Relaxed crystal structures

NaAu (P63/mmc), relaxed in r2SCAN:
{"group": "P6_3/mmc", "cell": {"a": 5.586, "c": 9.432}, "sites": [["Na", "2a", 0, 0, 0], ["Na", "4f", "1/3", "2/3", 0.081], ["Au", "6h", 0.8307, 0.6614, 0.25]]}

NaLiAu (Fmmm), relaxed in r2SCAN:
{"group": "Fmmm", "cell": {"a": 9.051, "b": 10.248, "c": 5.543}, "sites": [["Na", "8g", 0.172, 0, 0], ["Li", "8h", 0, 0.3099, 0], ["Au", "8f", 0.25, 0.25, 0.25]]}

NaLiAu (Imma), relaxed in r2SCAN:
{"group": "Imma", "cell": {"a": 5.552, "b": 5.548, "c": 7.574}, "sites": [["Na", "4e", 0, 0.25, 0.6348], ["Li", "4c", 0.25, 0.25, 0.25], ["Au", "4a", 0, 0, 0]]}

KNaAu (Fmmm), relaxed in r2SCAN:
{"group": "Fmmm", "cell": {"a": 11.662, "b": 10.644, "c": 5.806}, "sites": [["Na", "8g", 0.1863, 0, 0], ["K", "8h", 0, 0.3303, 0], ["Au", "8f", 0.25, 0.25, 0.25]]}

Na2Au (Fddd), relaxed in r2SCAN:
{"group": "Fddd", "origin": 1, "cell": {"a": 5.882, "b": 9.739, "c": 20.614}, "sites": [["Na", "16g", 0, 0, 0.4141], ["Na", "16f", 0, 0.1643, 0], ["Au", "16g", 0, 0, 0.1256]]}
